Relaxed crystal structures

LuSBr (Pmmn), relaxed in r2SCAN+rVV10:
{"group": "Pmmn", "origin": 2, "cell": {"a": 3.928, "b": 5.26, "c": 7.992}, "sites": [["Lu", "2a", 0.25, 0.25, 0.1355], ["S", "2b", 0.25, 0.75, 0.0922], ["Br", "2b", 0.25, 0.75, 0.6246]]}

LuOBr (Pmmn), relaxed in r2SCAN+rVV10:
{"group": "Pmmn", "origin": 2, "cell": {"a": 3.721, "b": 4.079, "c": 8.855}, "sites": [["Lu", "2a", 0.25, 0.25, 0.1138], ["O", "2b", 0.25, 0.75, 0.0278], ["Br", "2b", 0.25, 0.75, 0.6567]]}

LuOBr (Pmmn), relaxed in r2SCAN:
{"group": "Pmmn", "origin": 2, "cell": {"a": 3.734, "b": 4.099, "c": 9.172}, "sites": [["Lu", "2a", 0.25, 0.25, 0.1097], ["O", "2b", 0.25, 0.75, 0.0269], ["Br", "2b", 0.25, 0.75, 0.668]]}

LuOI (Pmmn), relaxed in r2SCAN+rVV10:
{"group": "Pmmn", "origin": 2, "cell": {"a": 3.85, "b": 4.096, "c": 9.637}, "sites": [["Lu", "2a", 0.25, 0.25, 0.1008], ["O", "2b", 0.25, 0.75, 0.0212], ["I", "2b", 0.25, 0.75, 0.6642]]}

CdBrF (Pmmn), relaxed in r2SCAN+rVV10:
{"group": "Pmmn", "origin": 2, "cell": {"a": 3.849, "b": 4.038, "c": 8.75}, "sites": [["Cd", "2a", 0.25, 0.25, 0.1448], ["F", "2b", 0.25, 0.75, 0.0292], ["Br", "2b", 0.25, 0.75, 0.6545]]}

LuSCl (Pmmn), relaxed in r2SCAN+rVV10:
{"group": "Pmmn", "origin": 2, "cell": {"a": 3.859, "b": 5.252, "c": 7.426}, "sites": [["Lu", "2a", 0.25, 0.25, 0.1488], ["S", "2b", 0.25, 0.75, 0.1018], ["Cl", "2b", 0.25, 0.75, 0.6171]]}

GaOF (Pmmn), relaxed in r2SCAN+rVV10:
{"group": "Pmmn", "origin": 2, "cell": {"a": 2.99, "b": 3.767, "c": 5.652}, "sites": [["Ga", "2a", 0.25, 0.25, 0.1579], ["O", "2b", 0.25, 0.75, 0.0873], ["F", "2b", 0.25, 0.75, 0.6277]]}

LuOF (P4/nmm), relaxed in r2SCAN+rVV10:
{"group": "P4/nmm", "origin": 2, "cell": {"a": 3.749, "c": 5.33}, "sites": [["Lu", "2c", 0.25, 0.25, 0.2105], ["O", "2a", 0.75, 0.25, 0], ["F", "2b", 0.75, 0.25, 0.5]]}

LuSCl (P21/c), relaxed in r2SCAN+rVV10:
{"group": "P2_1/c", "cell": {"a": 6.424, "b": 6.522, "c": 6.644, "beta": 100.11}, "sites": [["Lu", "4e", 0.3123, 0.0457, 0.2057], ["S", "4e", 0.4321, 0.7605, 0.4893], ["Cl", "4e", 0.0672, 0.3426, 0.3309]]}

LuSCl (P42/mmc), relaxed in r2SCAN+rVV10:
{"group": "P4_2/mmc", "cell": {"a": 7.714, "c": 5.29}, "sites": [["Lu", "4j", 0.2559, 0, 0], ["S", "4l", 0.2355, 0, 0.5], ["Cl", "4k", 0.2304, 0.5, 0.5]]}
